Relaxed structures: Fm-3m Al(111) on F-43m CuI(111)B

9 cells of Al(111) on 4 of CuI(111)B, with [1-10] along [10-1]; the film is strained by +0.3% and +0.3% in the plane and −0.1% along its normal. The learned potential PET-MAD placed the film on the substrate, for up to three pairs of terminations. DFT then relaxed up to 6 Å on each side of the interface, with the rest of the substrate held and the rest of the film rigid, and the same atoms of each slab alone.

The interface (54 Al, 28 Cu and 28 I atoms), relaxed in r2SCAN+rVV10:
110
Lattice="8.4643 0 0 4.2321 7.3303 0 0 0 51.84" pbc="T T F"
I 8.477 0.354 6.687
Cu 8.45 0.759 9.105
I 4.232 5.561 9.989
I 8.468 5.685 10.046
I 2.073 1.968 10.133
I 6.387 1.98 10.143
Cu 4.234 0.78 10.979
Cu 10.565 4.437 10.954
Cu 6.373 4.451 10.979
Cu 4.234 4.812 12.448
Cu 8.47 4.799 12.5
Cu 2.168 1.164 12.563
Cu 6.297 1.161 12.566
I 4.232 2.443 13.6
I 8.464 2.443 13.6
I 6.348 6.109 13.6
I 10.58 6.109 13.6
Cu 4.232 2.443 16.192
Cu 8.464 2.443 16.192
Cu 6.348 6.109 16.192
Cu 10.58 6.109 16.192
I 0 0 17.055
I 4.232 0 17.055
I 2.116 3.665 17.055
I 6.348 3.665 17.055
Cu 0 0 19.647
Cu 4.232 0 19.647
Cu 2.116 3.665 19.647
Cu 6.348 3.665 19.647
I 2.116 1.222 20.511
I 6.348 1.222 20.511
I 4.232 4.887 20.511
I 8.464 4.887 20.511
Cu 2.116 1.222 23.102
Cu 6.348 1.222 23.102
Cu 4.232 4.887 23.102
Cu 8.464 4.887 23.102
I 4.232 2.443 23.966
I 8.464 2.443 23.966
I 6.348 6.109 23.966
I 10.58 6.109 23.966
Cu 8.511 2.354 26.584
Cu 4.15 2.452 26.581
Cu 10.59 6.106 26.605
Cu 6.42 6.18 26.584
I 6.36 3.664 27.277
I 4.274 0.047 27.458
I 10.535 3.663 27.455
I 4.271 7.276 27.453
Cu 6.392 3.666 29.845
I 6.95 1.288 30.696
I 4.049 4.357 30.697
I 8.192 5.312 30.709
Cu 3.347 0.311 31.891
Cu 0.797 0.614 31.891
Cu 2.333 2.667 31.891
Al 6.426 2.014 33.531
Al 4.948 4.407 33.522
Al 7.743 4.492 33.554
Al 10.606 4.48 33.735
Al 6.277 6.834 33.742
Al 12.014 6.887 33.726
Al 3.679 1.948 33.758
Al 9.205 2.146 33.755
Al 9.218 6.896 33.752
Al 2.176 1.219 36.001
Al 5.018 1.212 36.027
Al 7.802 1.236 36.016
Al 3.611 3.666 36.013
Al 6.417 3.665 36.01
Al 9.228 3.678 36.037
Al 4.982 6.087 36.041
Al 7.807 6.085 36.021
Al 10.637 6.102 36.062
Al 0.809 0.423 38.311
Al 3.63 0.423 38.311
Al 6.451 0.423 38.311
Al 2.219 2.866 38.311
Al 5.041 2.866 38.311
Al 7.862 2.866 38.311
Al 3.63 5.31 38.311
Al 6.451 5.31 38.311
Al 9.273 5.31 38.311
Al 3.63 2.052 40.605
Al 6.451 2.052 40.605
Al 9.273 2.052 40.605
Al 5.041 4.495 40.605
Al 7.862 4.495 40.605
Al 10.684 4.495 40.605
Al 6.451 6.939 40.605
Al 9.273 6.939 40.605
Al 12.094 6.939 40.605
Al 2.221 1.233 42.896
Al 5.042 1.233 42.896
Al 7.864 1.233 42.896
Al 3.632 3.677 42.896
Al 6.453 3.677 42.896
Al 9.274 3.677 42.896
Al 5.042 6.12 42.896
Al 7.864 6.12 42.896
Al 10.685 6.12 42.896
Al 0.807 0.414 45.21
Al 3.628 0.414 45.21
Al 6.45 0.414 45.21
Al 2.217 2.857 45.21
Al 5.039 2.857 45.21
Al 7.86 2.857 45.21
Al 3.628 5.301 45.21
Al 6.45 5.301 45.21
Al 9.271 5.301 45.21

The slab of F-43m CuI(111)B alone (28 Cu and 28 I atoms), relaxed in r2SCAN+rVV10:
56
Lattice="8.4643 0 0 4.2321 7.3303 0 0 0 38.4" pbc="T T F"
I 8.477 0.354 7.033
Cu 8.45 0.759 9.45
I 4.232 5.561 10.334
I 8.468 5.685 10.392
I 2.073 1.968 10.479
I 6.387 1.98 10.488
Cu 4.234 0.78 11.325
Cu 10.565 4.437 11.3
Cu 6.373 4.451 11.325
Cu 4.234 4.812 12.793
Cu 8.47 4.799 12.846
Cu 2.168 1.164 12.908
Cu 6.297 1.161 12.911
I 4.232 2.443 13.945
I 8.464 2.443 13.945
I 6.348 6.109 13.945
I 10.58 6.109 13.945
Cu 4.232 2.443 16.537
Cu 8.464 2.443 16.537
Cu 6.348 6.109 16.537
Cu 10.58 6.109 16.537
I 0 0 17.401
I 4.232 0 17.401
I 2.116 3.665 17.401
I 6.348 3.665 17.401
Cu 0 0 19.992
Cu 4.232 0 19.992
Cu 2.116 3.665 19.992
Cu 6.348 3.665 19.992
I 2.116 1.222 20.856
I 6.348 1.222 20.856
I 4.232 4.887 20.856
I 8.464 4.887 20.856
Cu 2.116 1.222 23.448
Cu 6.348 1.222 23.448
Cu 4.232 4.887 23.448
Cu 8.464 4.887 23.448
I 4.232 2.443 24.312
I 8.464 2.443 24.312
I 6.348 6.109 24.312
I 10.58 6.109 24.312
Cu 4.268 2.461 26.895
Cu 8.437 2.457 26.896
Cu 6.353 6.071 26.896
Cu 10.584 6.105 26.971
I 0.031 0.013 27.73
I 4.207 0.017 27.728
I 2.118 3.629 27.73
I 6.351 3.664 27.76
Cu 10.578 4.613 30.091
Cu 11.883 6.849 30.097
Cu 9.297 6.864 30.091
Cu 6.358 3.663 30.33
I 6.365 1.297 31.367
I 4.294 4.837 31.362
I 8.401 4.863 31.364

The strained slab of Fm-3m Al(111) alone (54 Al atoms), relaxed in r2SCAN+rVV10:
54
Lattice="8.4643 0 0 4.2321 7.3303 0 0 0 25.6" pbc="T T F"
Al 3.559 2.009 7.011
Al 6.38 2.009 7.011
Al 9.201 2.009 7.011
Al 4.969 4.452 7.011
Al 7.791 4.452 7.011
Al 10.612 4.452 7.011
Al 6.38 6.896 7.011
Al 9.201 6.896 7.011
Al 12.023 6.895 7.011
Al 2.154 1.198 9.359
Al 4.976 1.198 9.359
Al 7.797 1.198 9.359
Al 3.565 3.642 9.359
Al 6.386 3.642 9.359
Al 9.208 3.642 9.359
Al 4.976 6.085 9.359
Al 7.797 6.085 9.359
Al 10.618 6.085 9.359
Al 0.762 0.394 11.653
Al 3.583 0.394 11.653
Al 6.405 0.394 11.653
Al 2.173 2.837 11.653
Al 4.994 2.837 11.653
Al 7.816 2.837 11.653
Al 3.583 5.281 11.653
Al 6.405 5.281 11.653
Al 9.226 5.281 11.653
Al 3.583 2.023 13.948
Al 6.405 2.023 13.948
Al 9.226 2.023 13.948
Al 4.994 4.466 13.948
Al 7.816 4.466 13.948
Al 10.637 4.466 13.948
Al 6.405 6.91 13.948
Al 9.226 6.91 13.948
Al 12.048 6.91 13.948
Al 2.174 1.205 16.238
Al 4.996 1.205 16.238
Al 7.817 1.205 16.238
Al 3.585 3.648 16.238
Al 6.406 3.648 16.238
Al 9.228 3.648 16.238
Al 4.996 6.091 16.238
Al 7.817 6.091 16.238
Al 10.639 6.091 16.238
Al 0.76 0.385 18.552
Al 3.582 0.385 18.552
Al 6.403 0.385 18.552
Al 2.171 2.829 18.552
Al 4.992 2.829 18.552
Al 7.814 2.829 18.552
Al 3.582 5.272 18.552
Al 6.403 5.272 18.552
Al 9.225 5.272 18.552

The interface (54 Al, 28 Cu and 28 I atoms), relaxed in r2SCAN+rVV10:
110
Lattice="8.4643 0 0 4.2321 7.3303 0 0 0 50.4" pbc="T T F"
I 3.913 0.257 7.329
I 5.96 3.794 7.324
I 8.103 0.19 7.365
I 10.431 3.732 7.357
Cu 6.053 6.266 7.918
Cu 8.178 2.758 7.954
Cu 10.143 6.17 7.961
Cu 6.456 3.603 9.809
Cu 8.577 7.266 9.814
Cu 10.546 3.689 9.9
Cu 4.387 7.247 9.876
I 2.175 1.228 10.884
I 6.403 1.192 10.881
I 4.257 4.837 10.882
I 8.447 4.895 10.896
Cu 2.116 1.222 13.467
Cu 6.348 1.222 13.467
Cu 4.232 4.887 13.467
Cu 8.464 4.887 13.467
I 4.232 2.443 14.331
I 8.464 2.443 14.331
I 6.348 6.109 14.331
I 10.58 6.109 14.331
Cu 4.232 2.443 16.922
Cu 8.464 2.443 16.922
Cu 6.348 6.109 16.922
Cu 10.58 6.109 16.922
I 0 0 17.786
I 4.232 0 17.786
I 2.116 3.665 17.786
I 6.348 3.665 17.786
Cu 0 0 20.378
Cu 4.232 0 20.378
Cu 2.116 3.665 20.378
Cu 6.348 3.665 20.378
I 2.116 1.222 21.242
I 6.348 1.222 21.242
I 4.232 4.887 21.242
I 8.464 4.887 21.242
Cu 2.116 1.222 23.833
Cu 6.348 1.222 23.833
Cu 4.232 4.887 23.833
Cu 8.464 4.887 23.833
I 4.226 2.439 24.69
I 8.464 2.439 24.675
I 6.344 6.111 24.674
I 10.579 6.107 24.666
Cu 10.609 6.122 27.243
Cu 4.206 2.42 27.302
Cu 8.518 2.365 27.262
Cu 6.313 6.186 27.261
I 6.39 3.685 28.035
I 10.563 3.684 28.138
I 8.475 7.297 28.142
I 12.677 7.314 28.203
Cu 4.589 2.683 29.793
Al 3.144 1.846 31.603
Al 6.047 1.837 31.607
Al 8.834 1.887 31.649
Al 10.227 4.323 31.602
Al 4.588 4.367 31.608
Al 8.829 6.742 31.597
Al 11.636 6.75 31.615
Al 6.024 6.754 31.649
Al 7.428 4.32 31.653
Al 4.626 1.073 33.943
Al 3.216 3.516 33.944
Al 1.794 1.067 33.99
Al 7.441 1.069 33.985
Al 6.026 3.51 33.956
Al 8.852 3.512 33.983
Al 4.619 5.957 33.985
Al 7.441 5.957 33.982
Al 10.267 5.959 33.976
Al 0.431 0.279 36.27
Al 3.252 0.279 36.27
Al 6.074 0.279 36.27
Al 1.842 2.723 36.27
Al 4.663 2.723 36.27
Al 7.485 2.723 36.27
Al 3.252 5.166 36.27
Al 6.074 5.166 36.27
Al 8.895 5.166 36.27
Al 3.252 1.908 38.565
Al 6.074 1.908 38.565
Al 8.895 1.908 38.565
Al 4.663 4.352 38.565
Al 7.485 4.352 38.565
Al 10.306 4.352 38.565
Al 6.074 6.795 38.565
Al 8.895 6.795 38.565
Al 11.717 6.795 38.565
Al 1.843 1.09 40.855
Al 4.665 1.09 40.855
Al 7.486 1.09 40.855
Al 3.254 3.533 40.855
Al 6.075 3.533 40.855
Al 8.897 3.533 40.855
Al 4.665 5.977 40.855
Al 7.486 5.977 40.855
Al 10.308 5.977 40.855
Al 0.429 0.271 43.169
Al 3.251 0.271 43.169
Al 6.072 0.271 43.169
Al 1.84 2.714 43.169
Al 4.661 2.714 43.169
Al 7.483 2.714 43.169
Al 3.251 5.157 43.169
Al 6.072 5.157 43.169
Al 8.893 5.157 43.169

The slab of F-43m CuI(111)B alone (28 Cu and 28 I atoms), relaxed in r2SCAN+rVV10:
56
Lattice="8.4643 0 0 4.2321 7.3303 0 0 0 34.56" pbc="T T F"
I 3.913 0.257 6.835
I 5.96 3.794 6.829
I 8.103 0.19 6.871
I 10.431 3.732 6.862
Cu 6.053 6.266 7.424
Cu 8.178 2.758 7.46
Cu 10.143 6.17 7.466
Cu 6.456 3.603 9.315
Cu 8.577 7.266 9.32
Cu 10.546 3.689 9.405
Cu 4.387 7.247 9.381
I 2.175 1.228 10.389
I 6.403 1.192 10.386
I 4.257 4.837 10.388
I 8.447 4.895 10.402
Cu 2.116 1.222 12.972
Cu 6.348 1.222 12.972
Cu 4.232 4.887 12.972
Cu 8.464 4.887 12.972
I 4.232 2.443 13.836
I 8.464 2.443 13.836
I 6.348 6.109 13.836
I 10.58 6.109 13.836
Cu 4.232 2.443 16.428
Cu 8.464 2.443 16.428
Cu 6.348 6.109 16.428
Cu 10.58 6.109 16.428
I 0 0 17.291
I 4.232 0 17.291
I 2.116 3.665 17.291
I 6.348 3.665 17.291
Cu 0 0 19.883
Cu 4.232 0 19.883
Cu 2.116 3.665 19.883
Cu 6.348 3.665 19.883
I 2.116 1.222 20.747
I 6.348 1.222 20.747
I 4.232 4.887 20.747
I 8.464 4.887 20.747
Cu 2.116 1.222 23.339
Cu 6.348 1.222 23.339
Cu 4.232 4.887 23.339
Cu 8.464 4.887 23.339
I 10.579 6.109 24.136
I 4.24 2.449 24.186
I 8.456 2.449 24.183
I 6.347 6.099 24.182
Cu 10.585 6.107 26.692
Cu 2.124 1.224 26.758
Cu 4.263 2.453 26.821
Cu 8.448 2.456 26.818
Cu 6.354 6.083 26.816
I 6.355 3.667 27.701
I 10.585 3.718 27.731
I 8.512 7.303 27.731
I 12.649 7.301 27.724
